Relaxed structures from a DFT study of interstitial H at the 30° Shockley partial in Si (Fd-3m)

They can include metastable forms and reference structures, such as a clean host or a free molecule. Learned potentials proposed many of the starting structures, and made any amorphous part.

The defect in the perfect supercell (HSi576, charge -1), relaxed in r2SCAN:
577
Lattice="20.0042 -18.8602 0 20.0042 18.8602 0 0 0 15.3993" pbc="T T T"
Si 20.004 -16.5 -0.001
Si 22.225 -15.717 0.001
Si 15.561 -13.351 -0.001
Si 22.228 -13.359 0.001
Si 17.784 -12.569 -0.001
Si 24.451 -12.575 0.001
Si 11.113 -10.211 -0.001
Si 17.785 -10.212 0
Si 24.452 -10.217 0.002
Si 13.336 -9.427 -0.001
Si 20.008 -9.429 0.001
Si 26.673 -9.436 0.003
Si 13.337 -7.071 0
Si 20.01 -7.073 0.001
Si 26.678 -7.075 0.001
Si 8.888 -6.285 -0.001
Si 15.561 -6.287 0.001
Si 22.232 -6.286 0.001
Si 28.901 -6.286 0.007
Si 8.889 -3.929 0
Si 15.561 -3.93 0.001
Si 22.232 -3.929 0.001
Si 35.557 -3.929 0.003
Si 11.113 -3.145 0
Si 17.785 -3.146 0.001
Si 24.454 -3.141 0.001
Si 4.442 -0.787 -0.001
Si 11.114 -0.788 0.001
Si 17.785 -0.79 0.002
Si 24.452 -0.784 0.001
Si 31.106 -0.731 0.018
Si -0.002 0.001 -0.001
Si 6.665 -0.003 0
Si 13.337 -0.004 0.001
Si 20.007 -0.002 0.001
Si 26.673 0.006 0
Si 33.341 0.018 0.002
Si 6.665 2.353 0.001
Si 13.338 2.352 0.002
Si 20.006 2.356 0.001
Si 26.672 2.363 0
Si 33.341 2.372 0.002
Si 8.889 3.135 0.002
Si 15.561 3.134 0.002
Si 22.228 3.143 0.001
Si 28.892 3.156 0
Si 35.565 3.154 -0.001
Si 8.889 5.49 0.003
Si 15.562 5.489 0.003
Si 22.226 5.501 0
Si 28.892 5.511 -0.001
Si 11.112 6.272 0.006
Si 17.782 6.281 0.002
Si 24.448 6.289 -0.001
Si 11.112 8.627 0.006
Si 17.78 8.638 0.001
Si 24.447 8.646 -0.001
Si 13.348 9.374 0.021
Si 20.001 9.428 0
Si 26.669 9.434 -0.002
Si 20 11.785 -0.001
Si 26.669 11.791 -0.001
Si 31.089 -3.071 0.051
Si 13.368 11.713 0.057
Si 18.892 -15.714 1.924
Si 18.894 -13.357 1.924
Si 25.561 -13.362 1.926
Si 14.448 -12.567 1.924
Si 21.117 -12.573 1.925
Si 14.448 -10.211 1.925
Si 21.118 -10.216 1.926
Si 27.785 -10.222 1.927
Si 10 -9.426 1.924
Si 16.672 -9.428 1.925
Si 23.341 -9.431 1.927
Si 10 -7.07 1.924
Si 16.673 -7.071 1.925
Si 23.344 -7.073 1.926
Si 30.007 -7.081 1.928
Si 12.225 -6.286 1.925
Si 18.897 -6.288 1.926
Si 25.567 -6.288 1.926
Si 32.224 -6.288 1.928
Si 5.552 -3.927 1.923
Si 12.225 -3.929 1.925
Si 18.898 -3.932 1.926
Si 25.566 -3.928 1.925
Si 32.235 -3.929 1.924
Si 7.776 -3.144 1.924
Si 14.449 -3.146 1.926
Si 21.12 -3.144 1.926
Si 27.788 -3.14 1.925
Si 34.451 -3.135 1.925
Si 1.108 -0.785 1.923
Si 7.778 -0.788 1.925
Si 14.45 -0.789 1.926
Si 21.119 -0.787 1.926
Si 27.783 -0.779 1.926
Si 34.45 -0.775 1.924
Si 3.332 0 1.924
Si 10.002 -0.005 1.926
Si 16.673 -0.006 1.927
Si 23.34 0.001 1.926
Si 29.994 0.037 1.942
Si 36.672 0.005 1.923
Si 3.333 2.357 1.925
Si 10.002 2.351 1.927
Si 16.673 2.35 1.927
Si 23.339 2.359 1.926
Si 29.999 2.388 1.933
Si 36.673 2.362 1.923
Si 5.556 3.141 1.926
Si 12.226 3.134 1.928
Si 18.894 3.14 1.927
Si 25.56 3.147 1.925
Si 32.227 3.156 1.926
Si 12.227 5.489 1.93
Si 18.893 5.497 1.927
Si 25.559 5.505 1.925
Si 32.228 5.511 1.925
Si 7.781 6.282 1.927
Si 14.456 6.255 1.938
Si 21.114 6.286 1.925
Si 27.78 6.295 1.924
Si 14.459 8.604 1.945
Si 21.113 8.644 1.924
Si 27.781 8.651 1.924
Si 10.004 9.419 1.928
Si 16.67 9.422 1.927
Si 23.335 9.432 1.924
Si 16.666 11.783 1.924
Si 23.334 11.789 1.923
Si 18.888 12.572 1.923
Si 25.556 12.576 1.923
Si 18.887 14.932 1.922
Si 21.11 15.717 1.922
Si 20.001 -18.859 3.848
Si 20.003 -16.501 3.849
Si 22.226 -15.717 3.85
Si 15.558 -13.355 3.849
Si 22.228 -13.359 3.85
Si 17.782 -12.572 3.849
Si 11.112 -10.21 3.849
Si 17.784 -10.214 3.85
Si 13.336 -9.427 3.849
Si 13.337 -7.071 3.85
Si 8.888 -6.285 3.849
Si 15.561 -6.287 3.85
Si 8.889 -3.928 3.849
Si 28.898 -3.929 3.848
Si 35.56 -3.929 3.848
Si 4.441 -3.142 3.849
Si 31.118 -3.14 3.847
Si 4.443 -0.785 3.849
Si 31.116 -0.779 3.849
Si 37.783 -0.784 3.848
Si 6.667 -0.001 3.85
Si 33.339 0.007 3.849
Si 33.338 2.364 3.848
Si 35.562 3.147 3.848
Si 22.226 5.501 3.85
Si 24.448 6.29 3.849
Si 31.116 6.294 3.849
Si 24.447 8.647 3.848
Si 20.003 9.429 3.85
Si 26.669 9.437 3.847
Si 19.999 11.787 3.848
Si 26.668 11.793 3.848
Si 15.556 12.573 3.847
Si 22.222 12.574 3.848
Si 22.222 14.932 3.848
Si 17.779 15.718 3.848
Si 24.451 -12.575 3.851
Si 24.452 -10.217 3.851
Si 20.006 -9.43 3.851
Si 26.675 -9.432 3.852
Si 20.009 -7.073 3.851
Si 26.676 -7.075 3.851
Si 22.232 -6.287 3.851
Si 28.898 -6.288 3.851
Si 15.562 -3.931 3.851
Si 22.232 -3.93 3.851
Si 11.113 -3.145 3.85
Si 17.786 -3.148 3.851
Si 24.454 -3.143 3.851
Si 11.114 -0.789 3.851
Si 17.786 -0.792 3.85
Si 24.451 -0.784 3.851
Si 13.338 -0.006 3.852
Si 20.007 -0.003 3.851
Si 26.672 0.003 3.851
Si 6.668 2.356 3.851
Si 13.338 2.35 3.853
Si 20.006 2.355 3.851
Si 26.672 2.362 3.85
Si 8.891 3.139 3.852
Si 15.564 3.128 3.857
Si 22.227 3.143 3.85
Si 28.89 3.162 3.855
Si 8.892 5.497 3.852
Si 15.565 5.481 3.86
Si 28.89 5.516 3.852
Si 11.116 6.28 3.852
Si 17.782 6.282 3.853
Si 11.116 8.637 3.853
Si 17.781 8.64 3.851
Si 13.338 9.421 3.852
Si 13.336 11.782 3.85
Si 18.892 -15.715 5.774
Si 18.893 -13.358 5.774
Si 25.562 -13.361 5.776
Si 14.447 -12.57 5.773
Si 21.117 -12.573 5.775
Si 14.447 -10.213 5.774
Si 21.118 -10.216 5.775
Si 27.787 -10.219 5.777
Si 9.999 -9.424 5.773
Si 16.671 -9.429 5.775
Si 23.341 -9.431 5.776
Si 10 -7.069 5.774
Si 16.673 -7.072 5.775
Si 23.343 -7.073 5.776
Si 30.009 -7.076 5.776
Si 12.224 -6.286 5.774
Si 18.897 -6.288 5.776
Si 25.565 -6.287 5.776
Si 32.23 -6.289 5.776
Si 5.553 -3.927 5.774
Si 12.225 -3.93 5.775
Si 18.898 -3.932 5.776
Si 25.566 -3.929 5.776
Si 32.229 -3.927 5.774
Si 7.777 -3.143 5.774
Si 14.449 -3.147 5.775
Si 21.12 -3.145 5.776
Si 27.788 -3.141 5.775
Si 34.449 -3.14 5.774
Si 1.108 -0.785 5.773
Si 7.779 -0.786 5.775
Si 14.451 -0.791 5.776
Si 21.119 -0.788 5.776
Si 27.785 -0.782 5.774
Si 34.449 -0.782 5.773
Si 3.332 0 5.774
Si 10.003 -0.003 5.775
Si 16.676 -0.012 5.776
Si 23.339 0.001 5.776
Si 30.006 0.007 5.774
Si 36.672 0.004 5.773
Si 16.678 2.341 5.776
Si 3.333 2.358 5.775
Si 10.003 2.354 5.776
Si 23.339 2.359 5.775
Si 30.004 2.366 5.773
Si 36.673 2.362 5.773
Si 5.557 3.142 5.775
Si 12.227 3.137 5.777
Si 18.895 3.138 5.776
Si 25.559 3.148 5.774
Si 32.226 3.151 5.773
Si 12.228 5.494 5.777
Si 18.895 5.496 5.776
Si 25.558 5.506 5.773
Si 32.227 5.508 5.773
Si 7.781 6.283 5.777
Si 14.45 6.279 5.776
Si 21.115 6.286 5.775
Si 27.776 6.303 5.773
Si 14.449 8.638 5.776
Si 21.115 8.644 5.774
Si 27.779 8.656 5.773
Si 10.005 9.427 5.776
Si 16.669 9.427 5.775
Si 23.336 9.432 5.773
Si 16.666 11.785 5.775
Si 23.334 11.789 5.774
Si 18.888 12.574 5.774
Si 25.556 12.577 5.774
Si 18.889 14.932 5.773
Si 21.111 15.718 5.773
Si 20.003 -16.501 7.699
Si 22.226 -15.716 7.699
Si 15.559 -13.355 7.697
Si 22.228 -13.359 7.7
Si 17.782 -12.572 7.699
Si 24.451 -12.575 7.7
Si 11.112 -10.21 7.698
Si 17.783 -10.214 7.699
Si 24.453 -10.217 7.701
Si 13.336 -9.427 7.698
Si 20.007 -9.43 7.7
Si 26.675 -9.432 7.702
Si 13.337 -7.07 7.699
Si 20.009 -7.073 7.701
Si 26.676 -7.074 7.702
Si 8.888 -6.285 7.699
Si 15.561 -6.287 7.7
Si 22.232 -6.287 7.701
Si 28.898 -6.287 7.701
Si 8.889 -3.928 7.699
Si 15.562 -3.931 7.701
Si 22.232 -3.929 7.701
Si 28.898 -3.929 7.702
Si 35.561 -3.928 7.698
Si 4.441 -3.143 7.699
Si 11.113 -3.145 7.7
Si 17.786 -3.148 7.702
Si 24.455 -3.143 7.701
Si 31.118 -3.138 7.699
Si 4.444 -0.785 7.699
Si 11.114 -0.789 7.7
Si 17.785 -0.792 7.702
Si 24.452 -0.785 7.7
Si 31.117 -0.777 7.697
Si 37.783 -0.784 7.697
Si -0.002 0.001 7.698
Si 6.666 -0.001 7.699
Si 13.338 -0.006 7.7
Si 20.007 -0.003 7.701
Si 26.673 0.004 7.698
Si 33.339 0.007 7.697
Si 6.668 2.356 7.7
Si 13.338 2.35 7.7
Si 20.006 2.355 7.701
Si 26.672 2.363 7.697
Si 33.338 2.364 7.697
Si 8.891 3.14 7.701
Si 15.564 3.129 7.697
Si 22.228 3.143 7.7
Si 35.562 3.148 7.698
Si 28.889 3.163 7.69
Si 8.893 5.497 7.702
Si 15.564 5.482 7.694
Si 22.227 5.501 7.7
Si 28.89 5.517 7.693
Si 11.116 6.281 7.702
Si 17.782 6.282 7.7
Si 24.448 6.29 7.699
Si 31.116 6.294 7.696
Si 11.116 8.638 7.701
Si 17.782 8.641 7.699
Si 24.447 8.647 7.698
Si 13.338 9.423 7.701
Si 20.003 9.429 7.698
Si 26.669 9.436 7.699
Si 13.336 11.784 7.702
Si 19.999 11.787 7.699
Si 26.668 11.793 7.699
Si 15.556 12.573 7.702
Si 22.222 12.574 7.699
Si 22.223 14.932 7.698
Si 17.779 15.719 7.698
Si 18.893 -15.714 9.623
Si 18.894 -13.356 9.623
Si 25.561 -13.362 9.626
Si 14.448 -12.567 9.622
Si 21.117 -12.573 9.624
Si 14.448 -10.211 9.623
Si 21.118 -10.215 9.625
Si 27.786 -10.221 9.626
Si 10 -9.426 9.623
Si 16.672 -9.428 9.624
Si 23.341 -9.431 9.626
Si 10 -7.07 9.624
Si 16.673 -7.071 9.625
Si 23.344 -7.073 9.627
Si 30.007 -7.081 9.624
Si 12.224 -6.286 9.624
Si 18.897 -6.288 9.626
Si 25.567 -6.288 9.627
Si 32.224 -6.286 9.625
Si 5.552 -3.928 9.624
Si 12.225 -3.93 9.625
Si 18.898 -3.932 9.627
Si 25.566 -3.928 9.626
Si 32.234 -3.927 9.622
Si 7.776 -3.144 9.624
Si 14.449 -3.146 9.625
Si 21.12 -3.144 9.626
Si 27.788 -3.138 9.625
Si 34.451 -3.135 9.621
Si 1.109 -0.785 9.623
Si 7.778 -0.788 9.624
Si 14.45 -0.79 9.626
Si 21.119 -0.787 9.626
Si 27.784 -0.778 9.623
Si 34.45 -0.775 9.621
Si 3.332 0 9.623
Si 10.002 -0.005 9.624
Si 16.674 -0.006 9.626
Si 23.341 0.001 9.625
Si 29.995 0.039 9.605
Si 36.673 0.006 9.622
Si 3.333 2.357 9.624
Si 10.002 2.351 9.625
Si 16.674 2.35 9.625
Si 23.34 2.359 9.624
Si 29.999 2.389 9.612
Si 36.673 2.363 9.623
Si 5.556 3.141 9.625
Si 12.226 3.134 9.625
Si 18.895 3.14 9.625
Si 25.561 3.148 9.623
Si 32.227 3.156 9.62
Si 12.227 5.489 9.624
Si 18.894 5.497 9.624
Si 25.56 5.505 9.623
Si 32.228 5.511 9.621
Si 7.781 6.282 9.626
Si 14.455 6.257 9.616
Si 21.115 6.286 9.624
Si 27.781 6.294 9.622
Si 14.46 8.607 9.609
Si 21.114 8.644 9.623
Si 27.781 8.65 9.623
Si 10.004 9.419 9.626
Si 16.671 9.423 9.624
Si 23.335 9.431 9.623
Si 16.666 11.784 9.625
Si 23.334 11.789 9.623
Si 18.888 12.572 9.625
Si 25.556 12.576 9.624
Si 18.887 14.932 9.623
Si 21.11 15.718 9.623
Si 20.003 -16.5 11.549
Si 22.226 -15.717 11.548
Si 15.56 -13.351 11.547
Si 22.228 -13.359 11.549
Si 17.784 -12.568 11.548
Si 11.113 -10.211 11.548
Si 17.785 -10.212 11.549
Si 13.336 -9.427 11.548
Si 13.337 -7.071 11.549
Si 8.888 -6.285 11.549
Si 15.561 -6.287 11.55
Si 28.901 -6.286 11.546
Si 8.889 -3.929 11.549
Si 35.557 -3.929 11.543
Si 4.44 -3.143 11.549
Si 11.113 -3.145 11.55
Si 31.087 -3.068 11.493
Si 4.442 -0.787 11.549
Si 24.453 -0.784 11.55
Si 37.785 -0.78 11.546
Si 31.106 -0.729 11.529
Si -0.002 0.002 11.547
Si 6.665 -0.003 11.549
Si 26.674 0.007 11.548
Si 33.342 0.018 11.544
Si 6.666 2.353 11.55
Si 26.672 2.363 11.548
Si 33.342 2.373 11.544
Si 22.228 3.144 11.549
Si 28.892 3.156 11.546
Si 35.565 3.154 11.546
Si 22.226 5.501 11.549
Si 28.892 5.511 11.547
Si 11.113 6.273 11.548
Si 17.782 6.282 11.55
Si 24.448 6.289 11.548
Si 31.116 6.293 11.547
Si 11.113 8.628 11.548
Si 17.781 8.638 11.549
Si 24.447 8.646 11.548
Si 13.347 9.377 11.532
Si 20.002 9.428 11.549
Si 26.669 9.434 11.548
Si 13.365 11.716 11.498
Si 20 11.785 11.548
Si 26.669 11.791 11.548
Si 22.222 12.573 11.548
Si 22.222 14.931 11.549
Si 17.776 15.719 11.548
Si 24.45 -12.576 11.55
Si 24.452 -10.217 11.551
Si 20.008 -9.429 11.55
Si 26.675 -9.435 11.552
Si 20.009 -7.072 11.551
Si 26.679 -7.075 11.553
Si 22.232 -6.286 11.552
Si 15.561 -3.93 11.55
Si 22.232 -3.929 11.551
Si 28.894 -3.926 11.554
Si 17.785 -3.146 11.551
Si 24.454 -3.141 11.551
Si 11.114 -0.788 11.55
Si 17.785 -0.79 11.551
Si 13.337 -0.004 11.551
Si 20.007 -0.002 11.551
Si 13.337 2.352 11.551
Si 20.006 2.356 11.55
Si 8.889 3.135 11.55
Si 15.562 3.134 11.55
Si 8.889 5.491 11.551
Si 15.562 5.489 11.55
Si 15.56 12.574 11.554
Si 18.901 -15.702 13.474
Si 25.553 -13.374 13.475
Si 18.899 -13.348 13.473
Si 14.448 -12.568 13.473
Si 21.122 -12.567 13.474
Si 27.764 -10.252 13.478
Si 14.448 -10.212 13.473
Si 21.122 -10.212 13.475
Si 10 -9.427 13.473
Si 16.672 -9.428 13.474
Si 23.344 -9.429 13.476
Si 10.001 -7.07 13.473
Si 16.673 -7.072 13.475
Si 23.346 -7.071 13.476
Si 29.949 -7.144 13.475
Si 32.232 -6.734 13.48
Si 12.225 -6.286 13.474
Si 18.897 -6.288 13.475
Si 25.57 -6.285 13.476
H 32.233 -5.112 13.467
Si 5.553 -3.928 13.473
Si 12.225 -3.929 13.475
Si 18.897 -3.931 13.476
Si 25.566 -3.928 13.476
Si 32.225 -3.49 13.47
Si 7.777 -3.144 13.474
Si 14.449 -3.146 13.475
Si 21.12 -3.144 13.476
Si 27.785 -3.134 13.474
Si 34.508 -3.072 13.473
Si 1.106 -0.787 13.473
Si 7.777 -0.787 13.474
Si 14.45 -0.789 13.476
Si 21.119 -0.786 13.475
Si 27.784 -0.774 13.474
Si 34.471 -0.732 13.473
Si 3.328 -0.004 13.473
Si 10.002 -0.004 13.475
Si 16.673 -0.006 13.476
Si 23.341 0.001 13.475
Si 30.002 0.019 13.474
Si 36.694 0.035 13.47
Si 3.327 2.351 13.474
Si 10.002 2.353 13.476
Si 16.673 2.35 13.476
Si 23.339 2.359 13.474
Si 30.002 2.374 13.473
Si 36.685 2.386 13.472
Si 5.55 3.132 13.475
Si 12.226 3.136 13.476
Si 18.895 3.14 13.475
Si 25.561 3.147 13.474
Si 32.228 3.152 13.472
Si 12.226 5.493 13.476
Si 18.893 5.497 13.475
Si 25.559 5.505 13.473
Si 32.228 5.509 13.473
Si 7.768 6.258 13.477
Si 14.453 6.271 13.476
Si 21.115 6.285 13.474
Si 27.78 6.294 13.473
Si 14.452 8.626 13.475
Si 21.113 8.643 13.474
Si 27.781 8.651 13.473
Si 9.982 9.377 13.476
Si 16.67 9.419 13.475
Si 23.335 9.431 13.473
Si 16.669 11.778 13.474
Si 23.334 11.788 13.473
Si 18.888 12.572 13.473
Si 25.557 12.575 13.473
Si 18.884 14.93 13.472
Si 21.108 15.716 13.473
Si 28.894 -3.929 15.394
Si 4.44 -3.144 15.398
Si 37.784 -0.781 15.397
Si 31.117 6.293 15.398
Si 15.561 12.572 15.395
Si 22.222 12.574 15.397
Si 22.222 14.931 15.397
Si 17.775 15.719 15.396
